Relaxed structures from a DFT study of interstitial H in amorphous In-Ga oxide (In:Ga = 1:2)

They can include metastable forms and reference structures, such as a clean host or a free molecule. Learned potentials proposed many of the starting structures, and made any amorphous part.

A periodic cell (Ga48HIn24O108, charge +1), relaxed in HSE06:
181
Lattice="13.1035 0 0 0 13.1035 0 0 0 13.1035" pbc="T T T"
O 3.179 10.014 0.026
O 3.083 12.888 0.036
O 5.563 1.188 0.071
In 9.325 10.332 0.167
Ga 4.51 6.126 0.292
O 0.746 8.304 0.478
O 6.509 6.527 0.793
O 8.663 8.437 0.828
O 0.609 11.183 0.836
O 5.995 9.489 0.995
O 10.78 0.73 1.142
Ga 3.256 1.294 1.092
O 6.072 3.524 1.136
O 3.682 7.778 1.218
O 8.61 2.851 1.275
In 7.835 4.877 1.334
Ga 11.703 5.339 1.439
O 9.75 5.983 1.358
Ga 4.231 9.549 1.521
O 11.059 9.944 1.535
In 6.947 1.608 1.579
Ga 0.388 3.1 1.613
O 11.583 3.427 1.71
Ga 6.982 8.094 1.669
O 9.071 11.665 1.694
O 1.656 1.853 2.048
Ga 10.191 2.307 2.019
O 4.307 5.385 2.005
O 0.421 4.821 2.262
O 12.028 6.984 2.303
Ga 0.557 7.881 2.288
In 10.182 7.966 2.258
In 11.018 11.978 2.354
O 4.122 0.892 2.617
O 6.864 12.939 2.591
Ga 5.307 3.911 2.798
In 1.294 11.116 2.82
O 3.27 10.194 2.917
Ga 3.61 6.819 2.975
O 1.786 6.89 3.235
Ga 8.129 11.844 3.249
O 7.729 7.786 3.289
O 0.255 9.376 3.321
O 6.94 4.925 3.409
O 12.684 12.399 3.377
O 4.898 8.17 3.486
O 3.744 3.268 3.629
Ga 2.753 1.534 3.733
O 6.462 2.405 3.683
O 9.64 2.243 3.777
O 2.079 12.675 3.943
Ga 0.538 5.528 3.99
In 5.586 0.431 4.114
O 10.138 8.687 4.198
O 7.522 10.426 4.24
O 9.748 12.288 4.191
In 6.264 6.701 4.439
Ga 4.288 9.634 4.511
O 4.314 5.983 4.628
In 8.055 3.469 4.734
O 1.275 1.81 4.826
Ga 8.383 8.852 4.835
O 4.912 11.451 4.778
Ga 0.362 0.104 4.86
O 12.393 4.112 4.862
In 12.081 8.962 4.911
Ga 3.498 4.423 4.981
O 12.765 6.854 5.013
O 9.695 5.105 5.159
In 10.162 1.024 5.342
O 1.727 4.713 5.253
O 3.951 0.938 5.358
O 7.105 12.862 5.463
Ga 0.65 3.24 5.722
O 2.842 9.85 5.706
In 3.029 12.02 5.715
O 11.621 10.855 5.754
Ga 6.481 11.049 5.784
Ga 9.893 11.309 5.85
O 12.13 0.967 5.948
O 7.657 7.421 5.855
O 5.68 9.247 5.895
Ga 11.298 4.867 6.106
O 0.984 12.204 6.306
O 8.684 2.158 6.386
O 7.26 4.756 6.435
Ga 8.673 5.975 6.396
O 8.824 9.956 6.441
O 4.161 3.55 6.474
Ga 0.34 7.101 6.738
O 12.896 8.83 6.834
Ga 4.45 1.703 6.933
O 9.492 12.75 6.904
Ga 7.703 0.502 7.083
H 3.499 3.907 7.14
O 2.131 7.378 7.19
O 12.559 5.665 7.431
O 5.173 6.508 7.376
Ga 2.609 9.187 7.372
In 12.913 10.899 7.416
O 0.498 2.858 7.512
O 10.718 3.842 7.527
Ga 5.803 8.314 7.457
O 6.022 1.196 7.671
Ga 12.707 1.268 7.732
O 6.728 11.286 7.658
O 3.667 12.176 7.658
O 9.67 6.279 7.858
Ga 6.325 5.107 7.987
Ga 3.421 6.351 7.993
O 2.64 4.688 8.124
Ga 9.576 2.501 8.152
O 3.192 1.724 8.278
O 4.182 8.893 8.349
Ga 8.301 10.177 8.265
O 11.084 1.393 8.541
O 1.513 10.141 8.516
O 7.21 8.68 8.551
O 0.685 0.101 8.795
O 8.374 1.172 8.803
In 0.574 4.527 8.846
Ga 2.601 0.073 8.852
O 5.594 3.714 8.855
In 5.126 11.452 9.025
Ga 10.511 4.954 9.078
O 9.801 9.157 9.133
O 11.701 11.331 9.071
O 7.182 5.957 9.372
In 8.759 7.399 9.406
In 3.673 3.353 9.486
O 8.741 11.495 9.523
In 10.276 12.912 9.518
O 9.19 3.702 9.608
In 6.569 1.925 9.653
O 3.667 6.597 9.791
O 12.051 4.09 10.059
O 0.719 6.313 10.126
Ga 11.033 9.984 10.16
O 3.521 12.289 10.188
Ga 4.159 8.421 10.275
Ga 1.161 9.797 10.259
O 10.375 6.304 10.381
O 6.241 12.875 10.399
O 5.229 9.96 10.493
Ga 0.387 0.006 10.682
O 2.112 4.046 10.684
O 12.629 9.032 10.737
O 4.695 2.134 10.813
Ga 2.334 5.935 10.899
O 1.739 1.191 10.95
O 2.419 8.686 10.994
Ga 7.84 12.198 10.977
O 11.802 0.354 11.165
In 12.173 6.89 11.242
O 1.027 11.395 11.244
In 6.597 6.012 11.332
O 9.172 0.262 11.437
Ga 8.822 3.538 11.426
O 7.15 2.839 11.471
O 8.009 7.721 11.452
In 4.526 0.202 11.65
O 5.154 7.605 11.734
Ga 11.988 3.723 11.864
O 10.817 10.681 11.871
Ga 1.909 2.679 11.953
In 6.465 9.222 11.974
O 10.404 2.779 12.109
O 5.067 4.849 12.079
O 7.665 10.856 12.18
O 8.427 5.19 12.289
Ga 10.577 0.911 12.414
Ga 5.359 3.006 12.465
O 2.717 6.359 12.588
Ga 9.345 6.938 12.62
O 10.932 7.902 12.603
O 12.048 5.343 12.715
O 0.303 2.929 12.814
Ga 2.048 11.44 12.826
Ga 2.469 8.216 12.878
In 12.354 9.709 13.002
O 3.359 2.738 13.066

A periodic cell (Ga48HIn24O108, charge +1), relaxed in r2SCAN:
181
Lattice="13.1035 0 0 0 13.1035 0 0 0 13.1035" pbc="T T T"
O 3.109 9.973 0.026
O 3.107 12.807 0.097
In 9.282 10.405 0.221
Ga 4.575 6.13 0.303
O 0.717 8.233 0.475
In 7.602 0.709 0.718
O 6.48 6.543 0.908
O 8.579 8.565 0.917
O 0.573 11.186 0.86
O 10.85 0.774 1.15
Ga 3.146 1.228 1.144
O 5.946 9.497 1.074
O 8.513 2.662 1.173
O 5.984 3.417 1.341
In 7.799 4.866 1.346
O 9.725 5.971 1.292
O 3.674 7.758 1.26
Ga 11.677 5.345 1.508
Ga 4.168 9.555 1.51
Ga 0.343 3.091 1.641
O 10.994 10.058 1.573
H 6.524 2.69 1.684
O 11.521 3.441 1.708
O 8.977 11.91 1.655
Ga 6.961 8.113 1.77
Ga 10.114 2.326 2.015
O 4.253 5.296 1.954
O 1.572 1.809 2.074
In 10.164 7.989 2.185
O 0.396 4.8 2.324
O 12.008 6.99 2.348
Ga 0.583 7.819 2.309
In 11.024 12.061 2.356
O 6.993 0.093 2.602
O 4.077 0.926 2.64
In 1.289 11.103 2.849
O 3.262 10.161 2.949
Ga 3.645 6.714 2.984
Ga 5.181 3.997 3.073
O 1.825 6.84 3.278
O 0.259 9.341 3.298
Ga 8.122 11.99 3.347
O 7.142 4.963 3.382
O 7.7 7.821 3.399
O 12.7 12.413 3.401
O 4.848 8.027 3.675
Ga 2.719 1.563 3.784
O 9.614 2.313 3.796
O 3.536 3.276 3.792
O 2.08 12.687 3.946
In 5.635 0.661 4.042
O 6.221 2.683 4.121
Ga 0.621 5.484 4.061
O 10.139 8.701 4.166
O 9.793 12.357 4.216
O 7.588 10.492 4.258
O 4.574 5.572 4.461
In 6.359 6.628 4.548
Ga 4.313 9.617 4.529
O 4.957 11.462 4.698
In 8.037 3.521 4.797
Ga 0.378 0.09 4.898
O 1.258 1.804 4.911
O 12.452 4.101 4.942
Ga 8.409 8.881 4.867
In 12.078 8.908 4.894
O 12.825 6.833 5.041
Ga 3.587 4.285 5.332
O 9.777 5.234 5.253
O 3.987 0.933 5.387
In 10.182 1.097 5.366
O 1.805 4.766 5.416
O 7.162 12.929 5.4
O 2.853 9.858 5.7
O 11.711 10.875 5.683
In 3.114 12.041 5.671
Ga 0.733 3.273 5.817
Ga 6.486 11.125 5.751
Ga 9.983 11.308 5.823
O 5.72 9.339 5.949
O 12.125 0.889 6.005
O 7.684 7.487 5.997
Ga 11.364 4.922 6.171
O 7.314 4.826 6.439
O 1.069 12.236 6.356
O 8.713 2.15 6.463
Ga 8.742 6.035 6.522
O 8.927 9.962 6.458
O 4.54 3.634 6.726
Ga 0.403 7.125 6.764
Ga 4.551 1.795 6.889
O 12.832 8.809 6.856
O 9.55 12.702 6.973
Ga 7.692 0.423 7.136
O 2.178 7.463 7.216
O 5.123 6.528 7.262
Ga 5.874 8.29 7.444
Ga 2.726 9.267 7.406
In 12.986 10.861 7.375
O 12.581 5.721 7.484
O 0.526 2.864 7.591
O 10.695 3.928 7.602
O 6.863 11.462 7.643
O 6.078 1.216 7.708
Ga 12.768 1.264 7.743
O 3.7 11.954 7.652
Ga 6.197 5.036 7.886
Ga 3.397 6.333 7.983
O 9.709 6.352 8.019
O 3.224 1.59 8.205
Ga 9.578 2.549 8.194
O 2.525 4.751 8.171
Ga 8.355 10.24 8.258
O 4.282 8.96 8.396
O 1.542 10.132 8.542
O 11.144 1.488 8.553
O 7.189 8.825 8.602
O 0.693 0.075 8.821
Ga 2.621 13.035 8.76
O 8.447 1.131 8.892
In 0.538 4.558 8.91
O 11.743 11.28 9.02
O 5.682 3.833 9.14
In 5.161 11.319 9.051
In 10.309 12.848 9.131
Ga 10.46 5.001 9.195
O 7.08 6.091 9.213
O 9.8 9.197 9.152
In 3.657 3.327 9.272
In 8.687 7.482 9.457
O 8.828 11.514 9.638
In 6.543 1.89 9.686
O 9.125 3.731 9.659
O 3.733 6.578 9.783
O 11.992 4.169 10.125
O 0.744 6.313 10.221
Ga 11.034 10.014 10.195
O 3.48 12.193 10.172
Ga 4.188 8.388 10.315
Ga 1.161 9.754 10.273
O 6.23 12.822 10.372
O 10.299 6.341 10.613
O 5.243 9.916 10.618
O 2.158 3.979 10.672
Ga 0.289 13.058 10.681
O 4.627 2.101 10.782
O 12.608 9.019 10.76
Ga 2.397 5.868 10.893
O 2.424 8.639 10.997
Ga 7.827 12.193 11.008
O 11.613 0.226 11.057
O 1.632 1.083 11.122
In 6.536 5.877 11.172
O 0.952 11.35 11.262
In 12.229 6.925 11.363
O 7.16 2.679 11.546
Ga 8.794 3.456 11.478
O 7.993 7.634 11.499
In 4.448 0.165 11.614
O 5.166 7.505 11.781
Ga 11.978 3.732 11.92
O 10.796 10.692 11.905
Ga 1.927 2.651 11.955
O 8.816 0.244 12.126
O 10.415 2.718 12.082
In 6.495 9.12 12.083
O 5.161 4.747 12.2
O 7.597 10.852 12.219
O 8.341 5.092 12.291
Ga 10.571 0.861 12.408
Ga 5.334 2.884 12.49
Ga 9.44 6.767 12.468
O 2.763 6.307 12.589
O 10.922 7.924 12.744
O 0.318 2.968 12.836
O 12.013 5.349 12.777
Ga 2.002 11.424 12.823
Ga 2.455 8.151 12.888
O 5.678 1.045 13.099
O 3.393 2.622 13.078
In 12.329 9.72 13.057

A periodic cell (Ga48HIn24O108, charge +1), relaxed in HSE06:
181
Lattice="13.1035 0 0 0 13.1035 0 0 0 13.1035" pbc="T T T"
O 3.122 9.981 0.023
O 3.114 12.82 0.082
In 9.29 10.412 0.221
Ga 4.564 6.133 0.307
O 0.73 8.253 0.484
In 7.587 0.742 0.725
O 6.492 6.547 0.891
O 8.612 8.579 0.927
O 0.599 11.178 0.859
Ga 3.152 1.232 1.145
O 5.947 9.493 1.05
O 10.834 0.768 1.153
O 8.512 2.661 1.189
O 6.01 3.45 1.349
O 9.73 5.986 1.296
O 3.681 7.762 1.254
In 7.814 4.891 1.361
Ga 11.679 5.342 1.503
Ga 4.173 9.556 1.505
Ga 0.345 3.091 1.632
O 11.012 10.07 1.566
H 6.577 2.746 1.682
O 11.521 3.436 1.703
Ga 6.983 8.124 1.732
O 8.988 11.883 1.673
Ga 10.117 2.325 2.022
O 4.26 5.306 1.956
O 1.576 1.813 2.068
In 10.198 8.005 2.168
O 0.381 4.791 2.327
O 12.016 6.99 2.331
Ga 0.586 7.82 2.311
In 11.018 12.062 2.363
O 6.999 0.092 2.599
O 4.071 0.893 2.642
In 1.287 11.093 2.847
O 3.264 10.156 2.941
Ga 3.638 6.715 2.976
Ga 5.193 4.004 3.074
O 1.823 6.824 3.258
O 0.264 9.335 3.306
Ga 8.122 11.986 3.344
O 7.185 4.982 3.393
O 7.653 7.866 3.387
O 12.693 12.398 3.404
O 4.809 8.008 3.701
Ga 2.721 1.542 3.783
O 9.625 2.321 3.804
O 3.557 3.248 3.773
In 5.645 0.687 4.034
O 2.068 12.664 3.956
O 6.249 2.697 4.11
Ga 0.621 5.476 4.057
O 10.137 8.685 4.15
O 9.786 12.368 4.22
O 7.607 10.511 4.29
O 4.612 5.535 4.449
In 6.358 6.648 4.521
Ga 4.299 9.608 4.536
O 4.943 11.435 4.717
In 8.05 3.54 4.805
Ga 0.375 0.075 4.9
O 1.266 1.785 4.915
Ga 8.409 8.876 4.861
In 12.068 8.907 4.883
O 12.463 4.096 4.952
O 12.837 6.835 5.021
Ga 3.595 4.26 5.307
O 9.787 5.209 5.273
O 3.997 0.908 5.379
In 10.189 1.098 5.358
O 1.816 4.743 5.385
O 7.129 12.935 5.413
O 2.849 9.856 5.711
O 11.679 10.856 5.689
In 3.107 12.03 5.677
Ga 0.744 3.261 5.81
Ga 6.47 11.118 5.761
Ga 9.956 11.307 5.822
O 5.723 9.309 5.938
O 12.122 0.893 6
O 7.708 7.456 5.952
Ga 11.371 4.896 6.181
O 1.05 12.214 6.356
O 8.727 2.152 6.453
O 7.345 4.804 6.494
Ga 8.752 6.029 6.525
O 8.927 9.951 6.47
O 4.481 3.59 6.716
Ga 0.403 7.12 6.74
O 12.835 8.802 6.826
Ga 4.535 1.768 6.892
O 9.53 12.711 6.958
Ga 7.696 0.481 7.108
O 2.174 7.448 7.204
O 5.137 6.517 7.302
Ga 2.7 9.254 7.406
In 12.966 10.841 7.361
O 12.587 5.722 7.47
Ga 5.841 8.3 7.453
O 0.514 2.87 7.585
O 10.7 3.925 7.617
O 6.824 11.405 7.65
O 6.064 1.195 7.715
Ga 12.763 1.269 7.742
O 3.674 11.956 7.662
Ga 6.242 5.062 7.94
Ga 3.399 6.336 7.991
O 9.699 6.347 8.034
O 3.219 1.582 8.216
Ga 9.585 2.55 8.203
O 2.513 4.765 8.189
Ga 8.328 10.222 8.26
O 4.252 8.934 8.388
O 11.135 1.467 8.546
O 1.512 10.11 8.537
O 7.194 8.777 8.584
O 0.684 0.089 8.829
Ga 2.604 13.039 8.77
O 8.435 1.151 8.875
In 0.531 4.569 8.902
O 11.722 11.267 9
O 5.669 3.804 9.096
In 5.154 11.363 9.053
In 10.295 12.831 9.095
In 3.653 3.329 9.246
Ga 10.458 5.003 9.204
O 9.768 9.203 9.192
O 7.104 6.06 9.293
In 8.688 7.474 9.473
O 8.805 11.534 9.62
In 6.536 1.896 9.679
O 9.143 3.728 9.669
O 3.712 6.59 9.789
O 11.999 4.174 10.123
O 0.735 6.298 10.243
Ga 11.033 10.012 10.198
O 3.492 12.225 10.177
Ga 4.177 8.394 10.308
Ga 1.153 9.76 10.276
O 6.23 12.835 10.388
O 10.305 6.346 10.62
O 5.25 9.918 10.573
O 2.178 3.977 10.671
Ga 0.272 13.064 10.687
O 4.63 2.119 10.777
O 12.606 9.021 10.759
Ga 2.396 5.859 10.894
O 2.424 8.66 11
Ga 7.828 12.201 11.011
O 11.596 0.215 11.062
O 1.603 1.09 11.138
In 6.566 5.921 11.25
O 0.96 11.358 11.26
In 12.229 6.926 11.365
O 7.159 2.695 11.53
Ga 8.794 3.465 11.479
O 8.005 7.646 11.522
In 4.448 0.2 11.614
O 5.171 7.532 11.771
Ga 11.975 3.735 11.917
O 10.802 10.676 11.912
Ga 1.93 2.656 11.951
O 10.414 2.717 12.08
In 6.482 9.148 12.055
O 8.799 0.244 12.152
O 5.171 4.764 12.207
O 7.62 10.839 12.2
O 8.361 5.094 12.311
Ga 10.558 0.861 12.409
Ga 5.339 2.902 12.477
Ga 9.46 6.771 12.475
O 2.77 6.323 12.581
O 10.943 7.921 12.748
O 0.325 2.993 12.832
O 11.997 5.348 12.773
Ga 2.017 11.431 12.818
Ga 2.459 8.163 12.885
O 5.682 1.074 13.095
O 3.395 2.616 13.073
In 12.339 9.726 13.061

A periodic cell (Ga48HIn24O108, charge +1), relaxed in r2SCAN:
181
Lattice="13.1035 0 0 0 13.1035 0 0 0 13.1035" pbc="T T T"
O 3.146 9.992 0.026
O 3.069 12.87 0.046
O 5.437 1.175 0.083
In 9.372 10.263 0.061
Ga 4.534 6.132 0.302
O 0.716 8.274 0.438
O 6.454 6.552 0.857
O 8.562 8.548 0.917
O 0.598 11.224 0.851
Ga 3.254 1.306 1.049
O 5.963 9.518 1.047
O 6.018 3.508 1.143
O 10.822 0.762 1.175
O 3.652 7.767 1.232
O 8.593 2.847 1.254
In 7.771 4.892 1.318
O 9.721 5.966 1.264
In 6.916 1.6 1.531
Ga 11.683 5.337 1.485
Ga 4.193 9.539 1.527
O 11.086 9.99 1.499
O 9.097 11.719 1.51
Ga 0.386 3.118 1.617
O 11.567 3.437 1.716
Ga 6.931 8.106 1.754
Ga 10.166 2.325 2.034
O 4.26 5.347 1.997
O 1.651 1.874 2.052
In 10.187 7.989 2.12
O 0.418 4.829 2.295
O 12.01 6.991 2.311
Ga 0.559 7.86 2.27
In 11.014 12.007 2.335
O 6.84 12.89 2.547
O 4.088 0.959 2.599
Ga 5.248 3.896 2.823
In 1.281 11.132 2.84
O 3.275 10.235 2.929
Ga 3.613 6.774 3.003
Ga 8.088 11.672 2.985
O 1.788 6.894 3.246
O 0.254 9.37 3.29
O 6.91 4.878 3.423
O 7.684 7.705 3.362
O 12.667 12.429 3.398
O 4.897 8.156 3.497
Ga 2.733 1.629 3.726
O 6.457 2.337 3.658
O 9.626 2.261 3.8
O 3.733 3.302 3.769
O 2.087 12.713 3.926
In 5.51 0.408 4.02
Ga 0.611 5.511 4.038
O 10.117 8.718 4.109
O 9.594 12.317 4.129
O 7.505 10.395 4.159
In 6.261 6.629 4.54
Ga 4.288 9.625 4.492
O 4.306 5.962 4.648
In 8.004 3.445 4.756
Ga 8.386 8.794 4.797
O 4.982 11.463 4.767
Ga 0.379 0.132 4.867
O 1.286 1.832 4.872
O 12.443 4.109 4.922
In 12.056 8.926 4.866
H 7.942 13.011 4.913
O 12.805 6.855 5.022
O 9.75 5.176 5.21
Ga 3.621 4.387 5.255
O 1.805 4.719 5.328
O 3.982 0.945 5.364
In 10.193 1.094 5.4
O 7.132 12.957 5.445
O 2.848 9.868 5.673
O 11.613 10.874 5.665
Ga 9.886 11.312 5.747
In 3.059 12.05 5.679
Ga 0.719 3.272 5.806
Ga 6.524 10.96 5.756
O 5.688 9.255 5.915
O 12.144 0.938 5.987
O 7.672 7.443 5.956
Ga 11.333 4.883 6.153
O 1.013 12.216 6.305
O 8.68 2.165 6.431
O 7.274 4.788 6.377
O 8.753 10.003 6.371
Ga 8.711 5.981 6.471
O 4.637 3.661 6.577
Ga 0.346 7.145 6.756
O 12.785 8.837 6.841
Ga 4.562 1.841 6.855
O 9.462 12.723 6.856
O 2.131 7.47 7.199
Ga 7.685 0.324 7.302
O 5.116 6.526 7.285
Ga 2.682 9.267 7.377
In 12.901 10.903 7.364
O 12.554 5.713 7.458
Ga 5.841 8.271 7.461
O 0.486 2.86 7.58
O 10.7 3.873 7.586
O 6.811 11.483 7.587
O 3.672 11.998 7.633
O 6.041 1.172 7.703
Ga 12.713 1.264 7.768
Ga 6.178 5.017 7.843
Ga 3.368 6.337 7.942
O 9.686 6.298 7.965
O 3.215 1.655 8.142
O 2.531 4.734 8.094
Ga 9.548 2.51 8.169
Ga 8.369 10.228 8.237
O 4.251 8.98 8.361
O 11.069 1.393 8.543
O 1.504 10.157 8.494
O 7.188 8.823 8.567
Ga 2.628 0.008 8.74
O 0.707 0.094 8.805
O 8.394 1.148 8.888
In 0.537 4.565 8.884
O 11.711 11.348 9.036
In 5.134 11.368 9.03
O 5.65 3.807 9.073
O 9.822 9.168 9.075
Ga 10.449 4.961 9.168
O 7.076 6.066 9.179
In 3.628 3.347 9.281
In 8.686 7.457 9.404
O 8.747 11.532 9.507
O 9.123 3.695 9.649
In 10.318 12.924 9.6
In 6.524 1.917 9.687
O 3.692 6.61 9.741
O 11.99 4.154 10.103
Ga 11.07 9.98 10.106
O 3.476 12.239 10.141
O 0.72 6.341 10.172
Ga 1.178 9.789 10.234
Ga 4.177 8.419 10.278
O 6.216 12.848 10.39
O 2.114 4.039 10.626
O 10.291 6.326 10.557
O 5.235 9.954 10.566
Ga 0.428 0.006 10.694
O 12.635 9.02 10.711
O 4.601 2.145 10.772
Ga 2.374 5.919 10.868
O 1.776 1.172 11.009
O 2.426 8.677 10.976
Ga 7.824 12.196 10.984
O 11.834 0.378 11.185
In 6.522 5.938 11.153
In 12.207 6.934 11.323
O 0.993 11.362 11.263
O 9.18 0.232 11.492
Ga 8.766 3.441 11.472
O 7.987 7.658 11.451
In 4.444 0.205 11.593
O 7.116 2.698 11.555
O 5.145 7.565 11.736
O 10.862 10.727 11.795
Ga 1.909 2.718 11.923
Ga 11.961 3.739 11.902
In 6.474 9.161 12.049
O 10.393 2.76 12.127
O 5.056 4.843 12.079
O 7.676 10.81 12.132
O 8.319 5.111 12.241
Ga 9.418 6.746 12.415
Ga 10.596 0.9 12.451
Ga 5.272 3.001 12.454
O 2.725 6.336 12.571
O 10.857 7.958 12.655
O 0.3 2.96 12.811
O 12.015 5.366 12.751
Ga 2.04 11.431 12.832
Ga 2.461 8.185 12.864
In 12.399 9.784 12.973
O 3.323 2.801 13.081

A periodic cell (Ga48HIn24O108, charge +1), relaxed in HSE06:
181
Lattice="13.1035 0 0 0 13.1035 0 0 0 13.1035" pbc="T T T"
O 3.168 9.99 0.028
O 3.077 12.877 0.039
O 5.485 1.185 0.071
In 9.369 10.281 0.067
Ga 4.527 6.12 0.316
O 0.736 8.288 0.453
O 6.47 6.54 0.84
O 0.623 11.206 0.845
O 8.6 8.547 0.903
O 5.97 9.503 1.02
Ga 3.211 1.301 1.063
O 10.798 0.758 1.169
O 6.03 3.516 1.151
O 3.666 7.759 1.227
O 8.59 2.846 1.267
In 7.783 4.886 1.322
O 9.721 5.973 1.276
In 6.915 1.612 1.543
Ga 11.675 5.339 1.479
Ga 4.206 9.526 1.531
O 11.09 10.004 1.496
O 9.092 11.699 1.535
Ga 0.375 3.124 1.61
O 11.561 3.434 1.712
Ga 6.962 8.102 1.703
Ga 10.163 2.324 2.041
O 4.275 5.353 2.01
O 1.633 1.879 2.058
In 10.209 7.998 2.112
O 0.396 4.825 2.3
O 12.014 6.995 2.294
Ga 0.564 7.855 2.276
In 11.006 12.013 2.335
O 4.063 0.937 2.599
O 6.847 12.913 2.566
Ga 5.262 3.897 2.828
In 1.279 11.122 2.836
O 3.277 10.236 2.917
Ga 3.614 6.773 3.011
Ga 8.088 11.696 3.012
O 1.792 6.876 3.232
O 7.654 7.747 3.34
O 0.26 9.364 3.297
O 6.928 4.88 3.429
O 12.659 12.413 3.392
O 4.865 8.161 3.511
Ga 2.728 1.622 3.735
O 6.451 2.345 3.661
O 9.622 2.262 3.804
O 3.739 3.291 3.752
O 2.068 12.688 3.94
In 5.495 0.414 4.016
Ga 0.611 5.503 4.037
O 10.119 8.704 4.098
O 9.6 12.326 4.132
O 7.522 10.42 4.192
In 6.264 6.647 4.503
Ga 4.269 9.635 4.494
O 4.331 5.947 4.641
In 7.999 3.446 4.77
Ga 8.389 8.799 4.789
O 4.966 11.466 4.772
Ga 0.365 0.115 4.867
O 1.28 1.814 4.875
O 12.452 4.111 4.932
In 12.05 8.927 4.857
H 7.923 13.025 4.938
O 12.82 6.863 5.003
Ga 3.628 4.375 5.236
O 9.758 5.167 5.224
O 1.813 4.699 5.306
O 3.976 0.933 5.364
In 10.181 1.098 5.401
O 7.107 12.97 5.452
O 2.845 9.878 5.685
O 11.597 10.859 5.671
Ga 9.875 11.314 5.748
In 3.041 12.051 5.694
Ga 0.725 3.263 5.8
Ga 6.499 10.964 5.758
O 7.68 7.427 5.909
O 5.681 9.255 5.914
O 12.129 0.935 5.981
Ga 11.333 4.863 6.161
O 0.989 12.204 6.311
O 8.691 2.181 6.424
O 7.289 4.78 6.413
O 8.78 9.986 6.384
Ga 8.711 5.981 6.465
O 4.612 3.638 6.557
Ga 0.345 7.142 6.736
O 12.784 8.831 6.817
O 9.436 12.732 6.833
Ga 4.555 1.834 6.857
O 2.126 7.458 7.187
Ga 7.666 0.304 7.316
O 5.122 6.524 7.315
O 12.556 5.715 7.446
Ga 2.663 9.255 7.376
In 12.888 10.883 7.357
Ga 5.815 8.283 7.463
O 0.472 2.864 7.572
O 10.705 3.868 7.597
O 6.799 11.474 7.584
O 3.65 12.007 7.646
O 6.021 1.149 7.715
Ga 12.704 1.266 7.761
Ga 6.207 5.041 7.879
Ga 3.367 6.34 7.949
O 9.666 6.292 7.973
O 3.212 1.665 8.149
O 2.523 4.742 8.111
Ga 9.544 2.505 8.166
Ga 8.373 10.207 8.236
O 4.226 8.956 8.352
O 11.057 1.371 8.534
O 7.196 8.795 8.541
O 1.48 10.132 8.492
Ga 2.622 0.029 8.753
O 0.705 0.115 8.812
O 8.374 1.161 8.877
In 0.532 4.573 8.873
O 5.636 3.785 9.034
O 11.704 11.326 9.031
In 5.133 11.422 9.033
O 9.804 9.162 9.117
Ga 10.447 4.96 9.167
O 7.082 6.047 9.241
In 3.627 3.352 9.274
In 8.681 7.445 9.416
O 8.743 11.546 9.475
O 9.137 3.691 9.648
In 10.334 12.909 9.602
In 6.519 1.929 9.681
O 3.672 6.621 9.745
O 11.999 4.161 10.099
Ga 11.077 9.966 10.118
O 3.5 12.288 10.147
O 0.714 6.328 10.188
Ga 1.175 9.791 10.239
Ga 4.171 8.427 10.267
O 6.222 12.86 10.397
O 5.241 9.965 10.517
O 2.133 4.041 10.63
O 10.295 6.326 10.555
Ga 0.433 0.009 10.699
O 12.641 9.017 10.721
O 4.609 2.162 10.775
Ga 2.372 5.917 10.869
O 1.763 1.182 11.02
O 2.432 8.694 10.982
Ga 7.832 12.201 10.963
O 11.836 0.362 11.189
In 6.54 5.97 11.212
In 12.202 6.923 11.317
O 1.019 11.372 11.256
O 9.199 0.213 11.476
O 7.121 2.722 11.532
Ga 8.771 3.456 11.463
O 7.996 7.669 11.463
In 4.457 0.238 11.606
O 5.16 7.594 11.712
O 10.867 10.699 11.81
Ga 1.917 2.726 11.923
Ga 11.962 3.742 11.895
In 6.463 9.193 12.014
O 10.396 2.76 12.115
O 5.071 4.852 12.096
O 7.692 10.81 12.109
O 8.339 5.118 12.253
Ga 10.596 0.905 12.443
Ga 9.428 6.758 12.425
Ga 5.289 3.005 12.457
O 2.738 6.347 12.564
O 12.003 5.362 12.748
O 10.886 7.941 12.657
O 0.307 2.979 12.807
Ga 2.062 11.425 12.829
Ga 2.472 8.191 12.865
In 12.402 9.768 12.988
O 3.329 2.776 13.083
